Relaxed crystal structures

Ti3Os2Bi2 (I4/mmm), relaxed in r2SCAN:
{"group": "I4/mmm", "cell": {"a": 3.107, "c": 29.049}, "sites": [["Ti", "2a", 0, 0, 0], ["Ti", "4e", 0, 0, 0.1051], ["Os", "4e", 0, 0, 0.4469], ["Bi", "4e", 0, 0, 0.3177]]}

NaTi3N4 (R-3m), relaxed in r2SCAN:
{"group": "R-3m", "cell": {"a": 3.01, "c": 31.527}, "sites": [["Na", "3a", 0, 0, 0], ["Ti", "3b", 0, 0, 0.5], ["Ti", "6c", 0, 0, 0.2477], ["N", "6c", 0, 0, 0.1283], ["N", "6c", 0, 0, 0.3888]]}

RbTi2N3 (P-3m1), relaxed in r2SCAN:
{"group": "P-3m1", "cell": {"a": 3.071, "c": 9.034}, "sites": [["Rb", "1a", 0, 0, 0], ["N", "2d", "1/3", "2/3", 0.2524], ["Ti", "2d", "1/3", "2/3", 0.6459], ["N", "1b", 0, 0, 0.5]]}

RbTi3N4 (P21/c), relaxed in r2SCAN:
{"group": "P2_1/c", "cell": {"a": 16.586, "b": 6.019, "c": 5.216, "beta": 97.29}, "sites": [["Rb", "4e", 0.1473, 0.522, 0.8149], ["N", "4e", 0.2899, 0.1267, 0.1655], ["N", "4e", 0.2875, 0.6259, 0.1632], ["Ti", "4e", 0.3439, 0.1265, 0.5223], ["Ti", "4e", 0.3402, 0.6249, 0.5181], ["N", "4e", 0.4273, 0.1247, 0.887], ["N", "4e", 0.4276, 0.6257, 0.887], ["Ti", "4e", 0.5008, 0.1249, 0.2484]]}

Rb3Ti8N12 (P2/m), relaxed in r2SCAN:
{"group": "P2/m", "cell": {"a": 10.432, "b": 3.066, "c": 9.254, "beta": 83.97}, "sites": [["Rb", "1a", 0, 0, 0], ["Rb", "2n", 0.3217, 0.5, 1], ["N", "2m", 0.1898, 0, 0.2513], ["N", "2n", 0.4423, 0.5, 0.257], ["N", "2m", 0.6898, 0, 0.2631], ["N", "2n", 0.9374, 0.5, 0.26], ["Ti", "2m", 0.3493, 0, 0.3516], ["Ti", "2n", 0.5982, 0.5, 0.3596], ["Ti", "2m", 0.8482, 0, 0.3596], ["Ti", "2n", 0.0991, 0.5, 0.3517], ["N", "1c", 0, 0, 0.5], ["N", "1g", 0.5, 0, 0.5], ["N", "2n", 0.2501, 0.5, 0.4948]]}

Rb3Ti8N12 (P-3m1), relaxed in r2SCAN:
{"group": "P-3m1", "cell": {"a": 6.071, "c": 9.37}, "sites": [["Rb", "1a", 0, 0, 0], ["Rb", "2d", "1/3", "2/3", 0.0193], ["N", "2d", "1/3", "2/3", 0.7337], ["N", "6i", 0.167, 0.833, 0.2609], ["Ti", "2d", "1/3", "2/3", 0.3628], ["Ti", "6i", 0.8339, 0.1661, 0.3566], ["N", "1b", 0, 0, 0.5], ["N", "3f", 0.5, 0, 0.5]]}

Rb5Ti12N18 (P2/m), relaxed in r2SCAN:
{"group": "P2/m", "cell": {"a": 15.7, "b": 3.068, "c": 9.204, "beta": 84.88}, "sites": [["Rb", "1a", 0, 0, 0], ["Rb", "2n", 0.192, 0.5, -0.0069], ["Rb", "2m", 0.389, 0, 0.995], ["N", "2m", 0.1223, 0, 0.247], ["N", "2n", 0.293, 0.5, 0.2433], ["N", "2m", 0.4615, 0, 0.2552], ["N", "2n", 0.626, 0.5, 0.2657], ["N", "2m", 0.7891, 0, 0.2678], ["N", "2n", 0.9539, 0.5, 0.2589], ["Ti", "2m", 0.2317, 0, 0.3433], ["Ti", "2n", 0.399, 0.5, 0.3479], ["Ti", "2m", 0.5649, 0, 0.3615], ["Ti", "2n", 0.7304, 0.5, 0.3672], ["Ti", "2m", 0.8967, 0, 0.3615], ["Ti", "2n", 0.0639, 0.5, 0.3503], ["N", "1c", 0, 0, 0.5], ["N", "1h", 0.5, 0.5, 0.5], ["N", "2n", 0.1671, 0.5, 0.4887], ["N", "2m", 0.3334, 0, 0.4887]]}

K2Ti5N7 (R-3m), relaxed in r2SCAN:
{"group": "R-3m", "cell": {"a": 3.036, "c": 59.904}, "sites": [["K", "6c", 0, 0, 0.073], ["Ti", "3b", 0, 0, 0.5], ["Ti", "6c", 0, 0, 0.2092], ["Ti", "6c", 0, 0, 0.3554], ["N", "3a", 0, 0, 0], ["N", "6c", 0, 0, 0.1466], ["N", "6c", 0, 0, 0.2957], ["N", "6c", 0, 0, 0.4418]]}

KTi3N4 (R-3m), relaxed in PBEsol:
{"group": "R-3m", "cell": {"a": 3.008, "c": 33.396}, "sites": [["K", "3a", 0, 0, 0], ["Ti", "3b", 0, 0, 0.5], ["Ti", "6c", 0, 0, 0.2423], ["N", "6c", 0, 0, 0.1308], ["N", "6c", 0, 0, 0.3959]]}

KTi3N4 (P63/mmc), relaxed in r2SCAN:
{"group": "P6_3/mmc", "cell": {"a": 3.027, "c": 22.44}, "sites": [["K", "2c", "1/3", "2/3", 0.25], ["Ti", "2a", 0, 0, 0], ["Ti", "4f", "1/3", "2/3", 0.6137], ["N", "4f", "1/3", "2/3", 0.0537], ["N", "4e", 0, 0, 0.1557]]}

KTi3N4 (P3m1), relaxed in r2SCAN:
{"group": "P3m1", "cell": {"a": 3.025, "c": 11.297}, "sites": [["Ti", "1a", 0, 0, 0], ["N", "1b", "1/3", "2/3", 0.1067], ["Ti", "1c", "2/3", "1/3", 0.2251], ["N", "1a", 0, 0, 0.3098], ["K", "1b", "1/3", "2/3", 0.4938], ["N", "1a", 0, 0, 0.6904], ["Ti", "1b", "1/3", "2/3", 0.7736], ["N", "1c", "2/3", "1/3", 0.8933]]}
